Relaxed structures from a DFT study of N on O's site in amorphous In-Zn oxide (In:Zn = 2:1)

They can include metastable forms and reference structures, such as a clean host or a free molecule. Learned potentials proposed many of the starting structures, and made any amorphous part.

A periodic cell (In48NO95Zn24, charge +1), relaxed in r2SCAN:
168
Lattice="12.9793 0 0 0 12.9793 0 0 0 12.9793" pbc="T T T"
O 0.301 3.104 0.028
O 10.555 5.15 0.107
In 7.394 1.626 0.277
Zn 10.457 3.197 0.364
In 12.508 11.18 0.443
In 4.207 7.574 0.616
In 10.309 8.697 0.562
O 10.875 12.519 0.6
O 2.128 6.957 0.691
O 4.736 5.582 0.795
Zn 7.616 6.787 0.842
O 12.034 7.298 0.809
O 8.921 10.42 0.751
O 5.287 1.391 0.935
Zn 7.089 9.911 0.857
O 8.608 3.095 1.004
O 6.242 8.177 1.115
Zn 2.095 0.477 1.201
In 2.691 4.752 1.155
O 3.914 9.638 1.159
O 7.724 0.14 1.758
O 9.249 7.394 1.912
O 11.428 9.924 1.878
O 0.799 12.125 1.91
In 5.677 12.395 1.867
O 2.195 2.216 2.004
Zn 0.659 7.371 1.964
In 2.248 10.499 2.042
In 0.288 3.134 2.135
O 11.213 3.663 2.212
In 10.843 5.92 2.178
In 9.72 11.922 2.248
O 3.52 12.473 2.318
Zn 8.369 4.085 2.619
O 1.005 5.074 2.562
O 7.271 5.681 2.572
O 6.407 10.602 2.734
In 4.191 2.022 2.757
In 5.271 5.596 2.906
O 3.837 4.104 2.979
O 3.943 7.255 2.996
In 5.06 9.056 2.961
O 1.113 8.987 3.063
O 9.898 0.817 3.425
O 12.145 7.053 3.511
Zn 12.837 12.725 3.538
O 5.671 0.79 3.674
O 12.764 1.767 3.657
In 7.764 0.932 3.837
In 11.971 9.329 3.782
O 9.65 5.417 3.939
In 8.38 7.118 3.934
In 10.747 2.588 4.04
O 3.456 10.173 3.989
O 11.433 11.528 3.996
O 8.569 11.733 4.046
O 8.316 2.993 4.239
Zn 3.149 12.38 4.188
Zn 2.542 8.17 4.264
O 6.48 8.153 4.303
In 0.371 5.642 4.521
In 7.486 10.09 4.557
O 3.363 1.981 4.775
O 9.225 8.912 4.752
O 5.609 4.832 4.921
O 1.271 12.874 4.928
In 1.257 2.078 5.107
O 11.879 4.144 5.057
In 10.098 12.448 5.339
In 3.691 4.062 5.419
Zn 7.473 4.304 5.433
O 1.585 4.225 5.541
O 1.394 7.164 5.644
O 3.965 8.144 5.786
O 11.971 9.318 5.845
O 7.686 6.24 5.875
O 8.018 0.578 6.015
O 10.745 1.422 5.961
In 10.357 5.133 6.01
In 5.617 6.829 5.952
In 4.049 10.209 6.077
O 6.21 10.629 6.127
O 3.587 12.275 6.054
Zn 4.233 1.166 6.367
In 10.088 9.174 6.708
Zn 0.439 8.551 6.771
In 1.484 12.028 6.841
O 4.029 5.571 6.933
O 10.201 6.987 6.884
Zn 6.68 12.461 6.869
O 8.818 3.971 6.976
Zn 2.833 7.092 7.025
O 1.87 9.983 7.026
O 9.786 11.283 7.065
In 9.102 1.933 7.228
O 0.737 2.22 7.152
O 3.539 2.84 7.271
Zn 12.038 1.317 7.406
Zn 0.721 4.266 7.402
Zn 8.093 7.02 7.619
O 12.644 12.496 7.734
O 5.388 0.69 7.809
O 11.867 4.752 7.899
O 6.002 7.46 7.928
O 8.379 8.976 7.979
In 6.384 9.575 8.178
O 4.357 10.277 8.199
O 0.047 7.677 8.483
O 6.356 3.671 8.609
In 4.322 4.31 8.614
O 2.432 12.792 8.636
In 2.152 1.858 8.682
O 10.778 1.978 8.704
In 11.134 6.653 8.712
O 6.804 11.574 8.691
O 8.219 1.005 8.934
Zn 8.093 4.479 8.857
O 2.973 7.733 8.905
In 8.887 11.737 8.871
O 1.925 4.842 9.014
In 2.484 9.763 9.103
In 4.458 12.192 9.108
O 8.771 6.31 9.348
O 10.576 8.649 9.34
In 6.303 1.792 9.479
Zn 1.384 6.657 9.469
In 12.48 12.135 9.718
In 11.559 3.607 9.763
In 4.899 7.463 9.922
O 0.64 10.385 9.872
O 3.63 2.576 10.002
O 0.604 2.542 10.105
O 10.467 12.448 10.144
In 8.572 8.564 10.237
O 6.429 8.817 10.246
O 9.224 3.697 10.262
O 4.59 5.467 10.375
In 12.278 8.919 10.43
In 9.563 1.53 10.519
O 11.409 5.579 10.528
O 5.438 0.226 10.659
O 8.417 10.703 10.702
O 3.425 10.955 10.652
In 2.172 3.886 10.961
O 0.614 7.433 11.17
Zn 6.866 11.919 11.269
In 9.237 5.548 11.445
O 6.29 2.622 11.583
O 3.821 8.321 11.644
Zn 1.977 11.786 11.644
O 0.137 12.631 11.627
O 11.113 2.34 11.677
O 8.313 0.358 11.808
Zn 12.944 1.569 11.758
In 4.321 1.588 11.992
In 5.575 4.584 12.046
O 9.296 7.672 11.969
O 11.344 10.012 12
In 9.741 11.604 12.07
Zn 4.468 10.171 12.159
O 7.322 5.643 12.288
In 12.474 5.911 12.325
Zn 1.851 8.419 12.313
O 2.631 0.483 12.36
O 3.658 3.581 12.505
N 0.964 4.394 12.661
O 1.418 10.235 12.943
O 5.941 11.239 12.861

A periodic cell (In48NO95Zn24, charge +1), relaxed in HSE06:
168
Lattice="12.9793 0 0 0 12.9793 0 0 0 12.9793" pbc="T T T"
O 0.349 3.096 0.045
O 10.538 5.141 0.111
In 7.379 1.63 0.265
Zn 10.443 3.195 0.381
In 12.504 11.154 0.469
In 4.224 7.594 0.6
In 10.304 8.687 0.576
O 10.875 12.492 0.605
O 2.141 6.973 0.702
O 4.736 5.616 0.757
Zn 7.616 6.795 0.824
O 12.021 7.265 0.796
O 8.937 10.431 0.764
O 5.279 1.386 0.926
Zn 7.093 9.929 0.854
O 8.597 3.067 1.016
In 2.689 4.81 1.121
O 6.249 8.192 1.106
Zn 2.123 0.438 1.213
O 3.914 9.632 1.153
O 7.712 0.159 1.76
O 9.252 7.385 1.92
O 11.483 9.859 1.864
O 0.803 12.092 1.917
In 5.67 12.405 1.861
Zn 0.64 7.383 1.952
In 2.252 10.479 2.031
O 2.174 2.123 2.104
In 0.319 3.126 2.144
O 11.24 3.661 2.222
In 10.839 5.917 2.183
In 9.652 12 2.22
O 3.532 12.406 2.306
Zn 8.333 4.085 2.611
O 1.031 5.047 2.571
O 7.243 5.691 2.573
O 6.395 10.613 2.728
In 4.192 2.045 2.756
O 3.847 4.101 2.875
In 5.248 5.6 2.883
In 5.064 9.058 2.948
O 3.956 7.266 2.989
O 1.127 8.989 3.064
O 9.871 0.853 3.433
O 12.165 7.034 3.493
Zn 12.855 12.726 3.544
O 5.661 0.797 3.643
O 12.775 1.782 3.684
In 12.006 9.345 3.769
In 7.743 0.958 3.851
O 9.629 5.431 3.933
In 8.35 7.118 3.917
In 10.783 2.589 4.045
O 3.473 10.156 4.002
O 11.431 11.539 3.983
O 8.562 11.746 4.035
O 8.242 3.009 4.23
Zn 3.165 12.34 4.177
Zn 2.558 8.17 4.27
O 6.469 8.166 4.295
In 0.376 5.635 4.512
In 7.469 10.106 4.538
O 3.401 2.038 4.799
O 9.169 8.905 4.751
O 5.549 4.872 4.91
O 1.299 12.881 4.932
In 1.299 2.075 5.094
O 11.848 4.178 5.068
In 10.091 12.448 5.316
Zn 7.434 4.315 5.428
In 3.685 4.079 5.489
O 1.586 4.228 5.54
O 1.399 7.156 5.642
O 3.969 8.15 5.801
O 11.948 9.281 5.815
O 7.668 6.24 5.876
In 5.615 6.848 5.948
O 8.021 0.59 6.011
O 10.741 1.407 5.957
In 10.313 5.152 5.994
O 3.604 12.269 6.043
In 4.071 10.209 6.085
O 6.223 10.627 6.127
Zn 4.228 1.165 6.388
In 10.06 9.168 6.656
Zn 0.431 8.552 6.763
In 1.506 12.041 6.839
O 10.19 6.986 6.899
Zn 6.696 12.462 6.88
O 8.811 3.958 6.966
O 4.048 5.574 6.982
Zn 2.843 7.093 7.029
O 1.871 10 7.029
O 9.8 11.278 7.045
O 0.751 2.217 7.133
In 9.114 1.928 7.224
O 3.542 2.843 7.304
Zn 12.047 1.313 7.397
Zn 0.703 4.258 7.409
Zn 8.089 7.036 7.63
O 5.398 0.679 7.818
O 12.686 12.509 7.755
O 11.86 4.752 7.921
O 6.007 7.499 7.906
O 8.41 8.993 7.997
In 6.408 9.589 8.181
O 4.373 10.295 8.201
O 0.039 7.673 8.475
O 6.349 3.645 8.632
O 2.46 12.822 8.608
In 2.137 1.869 8.687
O 10.782 1.974 8.7
In 4.328 4.298 8.65
In 11.141 6.65 8.714
O 6.845 11.573 8.688
O 8.236 1.007 8.93
Zn 8.093 4.46 8.862
O 2.972 7.757 8.911
In 8.916 11.704 8.863
O 1.918 4.85 9.043
In 2.487 9.78 9.091
In 4.453 12.202 9.109
O 8.743 6.296 9.358
O 10.578 8.589 9.422
In 6.325 1.771 9.478
Zn 1.382 6.673 9.473
In 12.485 12.115 9.719
In 11.53 3.611 9.759
In 4.901 7.481 9.903
O 0.629 10.364 9.857
O 3.594 2.584 10.017
O 0.589 2.55 10.096
O 10.476 12.429 10.135
O 6.442 8.807 10.228
O 9.231 3.684 10.264
In 8.573 8.553 10.258
O 4.642 5.491 10.359
In 9.577 1.516 10.511
O 11.391 5.573 10.534
In 12.284 8.91 10.456
O 5.439 0.232 10.648
O 3.411 10.964 10.637
O 8.437 10.697 10.704
In 2.141 3.877 10.963
O 0.602 7.421 11.181
Zn 6.884 11.931 11.268
In 9.231 5.544 11.444
O 6.269 2.621 11.587
O 3.833 8.327 11.637
O 0.136 12.635 11.609
Zn 12.927 1.576 11.749
O 11.105 2.34 11.678
Zn 1.97 11.793 11.653
O 8.329 0.366 11.813
In 4.313 1.605 11.99
In 5.57 4.591 12.037
O 9.242 7.668 12.01
O 11.348 10.005 12.014
In 9.758 11.587 12.065
Zn 4.462 10.186 12.151
O 7.335 5.596 12.304
In 12.455 5.883 12.324
Zn 1.86 8.411 12.305
O 2.653 0.477 12.371
O 3.646 3.602 12.494
N 0.954 4.383 12.66
O 1.415 10.232 12.94
O 5.945 11.246 12.851

A periodic cell (In48NO95Zn24, net moment 1 μB), relaxed in r2SCAN:
168
Lattice="12.9793 0 0 0 12.9793 0 0 0 12.9793" pbc="T T T"
O 10.556 5.139 0.057
In 7.453 1.573 0.258
O 0.498 1.912 0.382
Zn 10.359 3.233 0.407
In 12.548 11.003 0.439
In 4.282 7.662 0.506
In 10.312 8.628 0.569
O 10.944 12.532 0.558
O 4.743 5.68 0.686
Zn 7.652 6.773 0.744
O 2.184 7.047 0.652
O 12.051 7.241 0.768
Zn 7.159 9.931 0.78
O 9.005 10.454 0.781
O 5.373 1.342 0.962
In 2.722 4.901 1.027
O 6.319 8.201 1.034
O 8.559 3.084 1.061
O 4.001 9.682 1.108
Zn 1.963 0.556 1.238
O 7.728 0.107 1.755
O 11.489 9.825 1.847
In 5.646 12.307 1.753
O 9.29 7.333 1.942
Zn 0.676 7.386 1.894
O 0.768 12.04 1.861
In 0.395 3.129 2.027
In 2.306 10.502 2.008
O 11.314 3.693 2.144
O 3.486 12.359 2.138
In 10.85 5.862 2.166
In 9.669 12.044 2.239
O 1.024 5.104 2.473
O 7.217 5.747 2.524
O 2.196 1.982 2.575
Zn 8.182 4.045 2.664
O 3.865 4.098 2.72
O 6.479 10.579 2.666
In 4.314 2.078 2.785
In 5.218 5.616 2.855
In 5.109 9.059 2.912
O 3.945 7.304 2.958
O 1.166 8.975 3.035
O 9.735 1.023 3.425
O 12.121 7.041 3.481
Zn 12.88 12.723 3.486
O 5.502 0.491 3.637
O 12.753 1.763 3.6
In 12.028 9.3 3.726
In 7.597 0.909 3.863
O 9.541 5.213 3.91
In 8.331 7.064 3.894
O 11.341 11.639 3.853
In 10.899 2.631 3.989
O 3.563 10.203 3.98
O 7.412 2.992 4.084
O 8.54 11.787 4.05
Zn 3.434 12.37 4.091
Zn 2.595 8.189 4.255
O 6.474 8.2 4.318
In 0.424 5.667 4.441
In 7.479 10.12 4.547
O 9.201 8.883 4.649
In 1.5 2.05 4.802
O 1.391 12.856 4.776
O 3.66 2.153 4.881
O 5.439 5.045 4.91
O 11.898 4.24 5.034
In 10.074 12.543 5.295
O 1.645 4.222 5.383
Zn 7.293 4.331 5.442
O 1.404 7.179 5.61
In 3.716 4.139 5.68
O 3.925 8.191 5.832
O 12.014 9.328 5.761
O 10.711 1.52 5.905
O 7.662 6.261 5.862
O 8.031 0.592 6.018
In 10.296 5.1 6.008
In 5.593 6.918 5.972
O 3.615 12.32 6.034
In 4.071 10.257 6.106
O 6.26 10.665 6.186
Zn 4.28 1.193 6.428
In 10.098 9.131 6.533
Zn 0.481 8.595 6.743
In 1.488 12.115 6.737
O 0.782 2.203 6.895
O 8.696 3.97 6.909
O 10.167 6.992 6.864
O 9.879 11.228 6.923
Zn 2.788 7.064 7.036
O 1.89 10.053 6.991
Zn 6.798 12.485 7.022
O 4.087 5.642 7.131
In 9.096 1.96 7.238
Zn 0.597 4.245 7.172
Zn 12.079 1.377 7.269
O 3.581 2.845 7.415
Zn 8.101 7.078 7.601
O 12.616 12.527 7.62
O 11.739 4.702 7.817
O 5.394 0.637 7.851
O 6.06 7.582 7.908
O 8.467 9.088 7.99
In 6.416 9.666 8.22
O 4.378 10.382 8.25
O 0.025 7.692 8.426
In 2.011 2.037 8.63
O 2.288 12.912 8.596
O 10.792 1.904 8.651
O 6.177 3.785 8.726
O 1.772 4.814 8.696
In 11.15 6.624 8.682
In 9.139 11.288 8.835
O 7.058 11.597 8.795
O 8.12 1.187 8.904
In 4.022 4.351 8.873
Zn 7.973 4.468 8.859
O 2.926 7.756 8.906
In 2.461 9.79 9.081
In 4.25 12.325 9.134
O 8.687 6.312 9.345
In 6.235 1.862 9.45
Zn 1.341 6.543 9.408
O 10.543 8.526 9.468
In 12.62 12.359 9.647
In 11.59 3.525 9.729
O 0.598 10.447 9.746
In 4.882 7.497 9.858
O 0.397 2.286 10.011
O 10.516 12.371 10.085
O 3.407 2.51 10.163
O 9.243 3.681 10.162
In 8.528 8.419 10.302
O 6.423 8.833 10.252
In 9.514 1.471 10.423
In 12.31 8.963 10.363
O 11.414 5.506 10.474
O 4.562 5.569 10.474
O 5.44 0.221 10.615
O 8.516 10.537 10.739
O 3.343 11.044 10.654
Zn 6.935 11.88 11.034
O 0.608 7.425 11.09
In 9.223 5.452 11.409
O 6.323 2.604 11.59
O 3.829 8.417 11.559
In 1.73 2.664 11.686
Zn 1.942 11.837 11.717
O 0.063 12.458 11.664
O 8.35 0.279 11.779
O 10.939 2.274 11.767
In 4.459 1.528 12.026
In 5.514 4.544 12.044
O 11.334 9.911 12.02
In 9.787 11.537 12.035
O 9.153 7.576 12.094
Zn 4.502 10.236 12.074
In 12.489 5.888 12.249
Zn 1.879 8.394 12.2
O 2.619 0.612 12.332
O 7.326 5.513 12.274
Zn 12.054 0.926 12.565
N 1.036 4.478 12.591
O 3.647 3.41 12.69
O 6.024 11.243 12.729
O 1.478 10.184 12.906

A periodic cell (In48NO95Zn24, net moment 1 μB), relaxed in HSE06:
168
Lattice="12.9793 0 0 0 12.9793 0 0 0 12.9793" pbc="T T T"
O 10.554 5.126 0.054
In 7.438 1.57 0.249
O 0.497 1.935 0.375
Zn 10.343 3.225 0.416
In 12.545 10.998 0.445
In 4.289 7.66 0.508
In 10.308 8.626 0.579
O 10.946 12.513 0.553
O 4.74 5.686 0.674
Zn 7.642 6.778 0.743
O 2.196 7.053 0.668
O 12.037 7.223 0.757
Zn 7.152 9.954 0.787
O 9.015 10.457 0.798
O 5.362 1.329 0.944
In 2.727 4.904 1.017
O 6.315 8.213 1.034
O 8.538 3.07 1.057
O 3.991 9.667 1.109
Zn 1.969 0.556 1.232
O 7.734 0.118 1.749
O 11.521 9.791 1.841
In 5.651 12.33 1.773
O 9.295 7.328 1.944
Zn 0.669 7.387 1.877
O 0.773 12.034 1.859
In 0.392 3.106 2.04
In 2.306 10.495 1.987
O 11.312 3.69 2.16
In 10.845 5.86 2.168
In 9.664 12.067 2.239
O 3.494 12.342 2.156
O 1.05 5.049 2.478
O 7.2 5.751 2.531
O 2.197 1.96 2.587
O 3.895 4.077 2.669
Zn 8.171 4.053 2.653
O 6.453 10.592 2.671
In 4.302 2.069 2.791
In 5.205 5.612 2.854
In 5.104 9.059 2.904
O 3.96 7.302 2.962
O 1.177 8.982 3.023
O 9.744 1.029 3.426
O 12.165 7.017 3.449
Zn 12.879 12.72 3.489
O 5.543 0.551 3.616
O 12.767 1.769 3.619
In 12.069 9.277 3.704
O 11.326 11.65 3.837
In 7.62 0.929 3.862
O 9.545 5.267 3.918
In 8.312 7.07 3.887
In 10.915 2.618 4.003
O 3.558 10.183 3.989
O 8.534 11.791 4.044
O 7.489 3.003 4.112
Zn 3.347 12.334 4.094
Zn 2.604 8.193 4.26
O 6.462 8.211 4.308
In 0.437 5.644 4.428
In 7.46 10.133 4.535
O 9.153 8.883 4.651
In 1.503 2.053 4.821
O 1.373 12.86 4.807
O 3.648 2.161 4.892
O 5.416 5.045 4.904
O 11.88 4.251 5.03
In 10.064 12.526 5.293
O 1.651 4.219 5.387
Zn 7.295 4.347 5.445
O 1.406 7.166 5.601
In 3.716 4.132 5.708
O 11.998 9.286 5.723
O 3.93 8.196 5.845
O 10.72 1.49 5.909
O 7.643 6.269 5.862
O 8.055 0.588 6.02
In 10.291 5.117 6.003
In 5.588 6.922 5.963
O 3.613 12.304 6.02
In 4.091 10.254 6.106
O 6.269 10.662 6.188
Zn 4.265 1.181 6.437
In 10.083 9.125 6.493
Zn 0.472 8.587 6.734
In 1.506 12.114 6.757
O 0.784 2.211 6.91
O 8.718 3.969 6.911
O 10.157 6.997 6.872
O 9.912 11.209 6.925
Zn 2.799 7.05 7.037
O 1.883 10.059 7.001
Zn 6.817 12.49 7.033
O 4.109 5.638 7.131
In 9.109 1.96 7.23
Zn 0.604 4.253 7.194
Zn 12.084 1.366 7.285
O 3.578 2.845 7.429
Zn 8.09 7.087 7.61
O 12.652 12.531 7.655
O 5.402 0.63 7.849
O 11.734 4.718 7.82
O 6.056 7.606 7.887
O 8.483 9.103 7.995
In 6.424 9.671 8.219
O 4.387 10.394 8.245
O 0.007 7.693 8.424
In 2.006 2.036 8.642
O 2.334 12.934 8.571
O 10.789 1.906 8.659
O 6.17 3.78 8.742
O 1.804 4.872 8.663
In 11.145 6.631 8.681
In 9.148 11.209 8.832
O 7.09 11.591 8.796
O 8.115 1.25 8.904
In 4.021 4.356 8.875
Zn 7.979 4.452 8.869
O 2.934 7.779 8.907
In 2.465 9.801 9.069
In 4.263 12.324 9.131
In 6.226 1.865 9.446
O 8.663 6.315 9.356
Zn 1.34 6.574 9.412
O 10.537 8.502 9.511
In 11.567 3.541 9.718
O 0.588 10.406 9.744
In 12.562 12.268 9.651
In 4.881 7.502 9.849
O 0.41 2.394 10.007
O 10.488 12.333 10.071
O 3.385 2.53 10.164
O 9.262 3.692 10.175
O 6.429 8.815 10.23
In 8.52 8.402 10.323
In 9.512 1.465 10.416
In 12.3 8.94 10.388
O 11.412 5.515 10.47
O 4.588 5.577 10.457
O 5.429 0.236 10.606
O 3.335 11.043 10.639
O 8.518 10.516 10.754
Zn 6.942 11.893 11.04
O 0.602 7.428 11.103
In 9.219 5.453 11.417
O 6.304 2.609 11.594
O 3.844 8.409 11.567
O 0.055 12.455 11.636
In 1.727 2.694 11.685
Zn 1.937 11.85 11.704
O 8.35 0.281 11.774
O 10.912 2.244 11.776
In 4.447 1.542 12.022
In 5.513 4.552 12.036
O 11.335 9.912 12.03
In 9.778 11.525 12.042
O 9.146 7.572 12.109
Zn 4.494 10.237 12.079
In 12.472 5.879 12.244
Zn 1.891 8.39 12.208
O 2.616 0.623 12.327
O 7.328 5.502 12.278
Zn 12.064 0.923 12.556
N 1.052 4.516 12.573
O 3.642 3.423 12.672
O 6.016 11.251 12.73
O 1.472 10.193 12.903

A periodic cell (In48NO95Zn24, charge -1), relaxed in r2SCAN:
168
Lattice="12.9793 0 0 0 12.9793 0 0 0 12.9793" pbc="T T T"
O 10.542 5.145 0.079
In 7.433 1.57 0.244
Zn 10.353 3.242 0.421
In 4.339 7.664 0.442
In 12.543 10.976 0.473
O 0.39 1.619 0.552
O 4.776 5.668 0.627
O 2.274 7.061 0.584
In 10.335 8.599 0.594
O 10.916 12.469 0.571
Zn 7.667 6.755 0.732
Zn 7.159 9.931 0.785
O 9.005 10.427 0.8
O 5.34 1.345 0.917
In 2.735 4.913 0.931
O 12.093 7.19 0.859
O 6.337 8.193 1.024
O 8.546 3.074 1.057
O 4 9.67 1.094
Zn 1.911 0.512 1.302
O 7.709 0.108 1.75
In 5.625 12.312 1.733
In 0.381 3.244 1.894
Zn 0.804 7.245 1.889
O 9.283 7.319 1.945
O 11.483 9.8 1.882
O 0.759 11.939 1.936
In 2.296 10.442 2.021
O 3.458 12.346 2.114
O 11.287 3.717 2.171
In 10.847 5.856 2.205
In 9.651 12.038 2.259
O 2.187 2.037 2.537
O 7.216 5.743 2.501
O 3.866 4.107 2.632
O 1.043 5.305 2.586
Zn 8.166 4.024 2.667
O 6.455 10.58 2.663
In 4.296 2.085 2.75
In 5.216 5.612 2.814
In 5.093 9.054 2.901
O 3.954 7.297 2.96
O 1.165 8.857 3.023
O 9.695 1.063 3.442
Zn 12.85 12.762 3.489
O 5.476 0.488 3.609
O 12.765 1.809 3.562
O 11.892 7.011 3.701
In 12.04 9.179 3.723
O 11.294 11.697 3.827
In 7.568 0.919 3.859
O 9.483 5.168 3.923
In 8.323 7.054 3.887
In 10.918 2.631 3.996
O 3.53 10.199 3.965
O 7.307 2.995 4.062
O 8.504 11.803 4.059
Zn 3.396 12.384 4.067
Zn 2.601 8.15 4.264
O 6.468 8.199 4.303
In 0.37 5.71 4.515
In 7.463 10.121 4.539
O 9.178 8.88 4.645
In 1.483 2.099 4.766
O 3.649 2.174 4.838
O 1.375 12.899 4.773
O 5.433 5.067 4.873
O 11.887 4.223 5.074
In 10.055 12.562 5.296
O 1.628 4.243 5.403
Zn 7.291 4.329 5.435
In 3.704 4.17 5.628
O 1.389 7.215 5.651
O 3.925 8.217 5.832
O 12.032 9.373 5.76
O 10.734 1.518 5.93
O 7.66 6.261 5.863
In 5.591 6.933 5.948
O 8.044 0.613 6.018
In 10.29 5.127 5.985
O 3.604 12.336 6.006
In 4.054 10.28 6.103
O 6.247 10.671 6.176
Zn 4.271 1.219 6.395
In 10.111 9.13 6.505
In 1.499 12.174 6.741
Zn 0.473 8.634 6.785
O 0.831 2.196 6.946
O 8.725 3.971 6.885
O 10.181 6.999 6.873
O 9.886 11.222 6.906
Zn 2.784 7.093 7.044
O 1.891 10.096 7.008
Zn 6.815 12.502 7.018
O 4.092 5.682 7.083
Zn 0.623 4.228 7.206
Zn 12.113 1.391 7.286
In 9.114 1.965 7.256
O 3.597 2.892 7.343
Zn 8.106 7.085 7.597
O 12.611 12.518 7.616
O 5.387 0.624 7.805
O 11.769 4.698 7.856
O 6.069 7.604 7.883
O 8.482 9.092 7.979
In 6.428 9.688 8.202
O 4.386 10.406 8.258
O 0.035 7.669 8.448
O 6.241 3.848 8.639
O 2.297 12.962 8.6
O 10.824 1.884 8.69
In 2.112 2.107 8.696
O 1.841 4.796 8.711
In 11.15 6.612 8.703
In 4.118 4.386 8.802
Zn 8.031 4.466 8.843
In 9.165 11.221 8.828
O 7.108 11.607 8.764
O 8.064 1.297 8.915
O 2.925 7.771 8.907
In 2.471 9.809 9.088
In 4.247 12.359 9.14
O 8.742 6.324 9.332
In 6.112 1.92 9.407
Zn 1.36 6.517 9.428
O 10.554 8.542 9.473
In 12.582 12.281 9.628
O 0.583 10.397 9.738
In 11.608 3.527 9.757
In 4.893 7.524 9.827
O 3.858 2.397 9.939
O 0.51 2.388 10.078
O 10.493 12.338 10.08
O 9.298 3.708 10.153
O 6.446 8.834 10.228
In 8.538 8.406 10.307
In 9.479 1.481 10.421
O 4.6 5.595 10.43
In 12.324 8.905 10.402
O 11.476 5.512 10.52
O 5.479 0.181 10.62
O 8.501 10.519 10.748
O 3.316 11.08 10.661
Zn 6.951 11.889 11.029
O 0.629 7.38 11.125
In 9.264 5.461 11.415
O 3.854 8.46 11.519
O 6.356 2.613 11.581
O 0.021 12.426 11.635
Zn 1.91 11.872 11.724
O 8.371 0.266 11.792
O 10.928 2.267 11.769
In 1.531 2.602 11.933
In 4.438 1.554 11.959
In 5.54 4.543 11.982
O 11.345 9.875 12.045
In 9.777 11.498 12.042
O 9.182 7.579 12.097
Zn 4.484 10.28 12.073
O 7.344 5.537 12.226
Zn 1.903 8.411 12.18
O 2.587 0.657 12.306
In 12.558 5.804 12.332
O 3.586 3.43 12.514
Zn 11.956 0.86 12.566
O 6.027 11.239 12.738
O 1.478 10.19 12.899
N 0.887 4.316 12.972
